Relaxed crystal structures

Ti2Ni2In (P42/mnm), relaxed in r2SCAN:
{"group": "P4_2/mnm", "cell": {"a": 6.891, "c": 6.201}, "sites": [["Ti", "4f", 0.3483, 0.3483, 0], ["Ti", "4g", 0.176, 0.824, 0], ["Ni", "8j", 0.1267, 0.1267, 0.2185], ["In", "4d", 0, 0.5, 0.25]]}

Ti4Ni7In4 (P-43m), relaxed in r2SCAN:
{"group": "P-43m", "cell": {"a": 6.036}, "sites": [["Ni", "1b", 0.5, 0.5, 0.5], ["Ni", "3c", 0, 0.5, 0.5], ["Ni", "3d", 0.5, 0, 0], ["Ti", "4e", 0.2521, 0.2521, 0.2521], ["In", "4e", 0.7594, 0.7594, 0.7594]]}

Ti8Ni8In3 (P4/m), relaxed in r2SCAN:
{"group": "P4/m", "cell": {"a": 9.795, "c": 3}, "sites": [["In", "1c", 0.5, 0.5, 0], ["In", "2e", 0, 0.5, 0], ["Ni", "4j", 0.1224, 0.7543, 0], ["Ni", "4j", 0.6236, 0.2475, 0], ["Ti", "4k", 0.2411, 0.9178, 0.5], ["Ti", "4k", 0.7493, 0.4117, 0.5]]}

Hf2Ti3Ni9In5 (C2), relaxed in r2SCAN:
{"group": "C2", "cell": {"a": 13.622, "b": 6.129, "c": 9.637, "beta": 134.87}, "sites": [["Ni", "2a", 0, 0.5, 0], ["Ni", "4c", 0.8918, -0.0121, 0.5849], ["Ni", "4c", 0.3062, 0.0002, 0.21], ["Ni", "4c", 0.9004, 0.5038, 0.5961], ["Ni", "4c", 0.2995, 0.4949, 0.2121], ["Hf", "4c", 0.1017, 0.2461, 0.9013], ["Ti", "4c", 0.1995, 0.7456, 0.3006], ["Ti", "2b", 0, 0.7476, 0.5], ["In", "4c", 0.0969, 0.756, 0.902], ["In", "4c", 0.1922, 0.2358, 0.2941], ["In", "2b", 0, 0.245, 0.5]]}

Sc2Ti3Ni9In5 (C2), relaxed in r2SCAN:
{"group": "C2", "cell": {"a": 13.616, "b": 6.129, "c": 9.606, "beta": 134.73}, "sites": [["Ni", "2a", 0, 0.5, 0], ["Ni", "4c", 0.8864, 0.9695, 0.5773], ["Ni", "4c", 0.3076, -0.0118, 0.2171], ["Ni", "4c", 0.8961, 0.4988, 0.5907], ["Ni", "4c", 0.2974, 0.4828, 0.2142], ["Sc", "4c", 0.1027, 0.2351, 0.9007], ["Ti", "4c", 0.1988, 0.7336, 0.3], ["Ti", "2b", 0, 0.7376, 0.5], ["In", "4c", 0.0986, 0.746, 0.9008], ["In", "4c", 0.1856, 0.2235, 0.2869], ["In", "2b", 0, 0.2312, 0.5]]}

Ti5Ni7Rh2In5 (C2), no spin, relaxed in r2SCAN:
{"group": "C2", "cell": {"a": 13.478, "b": 6.132, "c": 9.772, "beta": 135.52}, "sites": [["Ni", "2a", 0, 0.5, 0], ["Rh", "4c", 0.8919, 0.9957, 0.5864], ["Ni", "4c", 0.3094, 0.009, 0.1919], ["Ni", "4c", 0.8998, 0.5003, 0.6116], ["Ni", "4c", 0.3092, 0.4946, 0.2057], ["Ti", "4c", 0.1002, 0.2534, 0.8991], ["Ti", "4c", 0.2017, 0.7458, 0.2998], ["Ti", "2b", 0, 0.7457, 0.5], ["In", "4c", 0.0996, 0.76, 0.9152], ["In", "4c", 0.1908, 0.2294, 0.2747], ["In", "2b", 0, 0.2674, 0.5]]}

Ti3Nb2Ni9In5 (C2), relaxed in r2SCAN:
{"group": "C2", "cell": {"a": 13.501, "b": 6.113, "c": 9.567, "beta": 134.9}, "sites": [["Ni", "2a", 0, 0.5, 0], ["Ni", "4c", 0.893, 1.0051, 0.5884], ["Ni", "4c", 0.3064, 0.0115, 0.1941], ["Ni", "4c", 0.9027, 0.5063, 0.6074], ["Ni", "4c", 0.3013, 0.5041, 0.2018], ["Nb", "4c", 0.0996, 0.2564, 0.9012], ["Ti", "4c", 0.2019, 0.7541, 0.3023], ["Ti", "2b", 0, 0.7564, 0.5], ["In", "4c", 0.0939, 0.7695, 0.9047], ["In", "4c", 0.1979, 0.2422, 0.2941], ["In", "2b", 0, 0.2589, 0.5]]}
